Computed properties of AgLi2LaBi2 (P-3m1)

This crystal was modelled from NaLi2LaBi2 (P-3m1; itself a constructed crystal) by replacing Na by Ag.

Method
We optimised the atoms and lattice with plane-wave PBEsol in GPAW, keeping the symmetry. For comparison we relaxed it with the machine-learned potential PET-OMAD-S, r2SCAN (GPAW) and the hybrid HSE06 (VASP).

Computing times, on virtual CPUs of a shared Intel Xeon server
Method | k-points | One run
PBEsol (GPAW) | 7×7×4 | 3.1 min on 2 CPUs
r2SCAN (GPAW) | 7×7×4 | 10 min on 2 CPUs
HSE06 (VASP) | 3×3×2 | not given
PET-OMAD-S | n/a | under 1 s on 1 CPU
One run is the wall time to compute the 6-atom cell from scratch, at fixed geometry with those k-points, plus any analysis of its bands, orbitals and charges, which differs between methods. Semilocal runs correct the energies, forces and stresses of HSE06 (VASP) for a coarse k-mesh, and a single run's time leaves them out.

Spin-orbit coupling is left out of the properties listed below, though the crystal holds Bi.

Properties
Property | PBEsol | PET-OMAD-S | r2SCAN | HSE06
Band gap (eV) | 0.00 | n/a | 0.32 | n/a
Formation energy (eV/atom) | −0.604 | −0.592 | −0.693 | −0.725
Volume per atom (Å³) | 23.36 | 23.47 | 24.49 | 24.23
Bulk modulus (GPa) | 49 | n/a | 46 | n/a
Harmonic-mean electron mass (m_e) | n/a | n/a | 0.276 | n/a
Harmonic-mean hole mass (m_e) | n/a | n/a | 0.27 | n/a
Shear modulus (GPa) | 15 | n/a | 14 | n/a
Debye temperature from elasticity (K) | 159 | n/a | 158 | n/a
Highest TO phonon at Γ (cm⁻¹) | 343 | 306 | 321 | n/a

It has no band gap in PBEsol. r2SCAN-L in the program VASP has no result, as it failed a test of convergence.

Stability
At 0 K, PBEsol finds no imaginary vibration at the zone centre, though PET-OMAD-S finds it unstable against strain.

Structure
The crystal is trigonal (P-3m1). Its primitive cell in POSCAR format:
AgLi2LaBi2
1.0
4.6809 0 0
-2.3405 4.0538 0
0 0 7.3862
Li Ag La Bi
2 1 1 2
Direct
0.3333 0.6667 0.1385
0.6667 0.3333 0.8615
0 0 0
0 0 0.5
0.3333 0.6667 0.7521
0.6667 0.3333 0.2479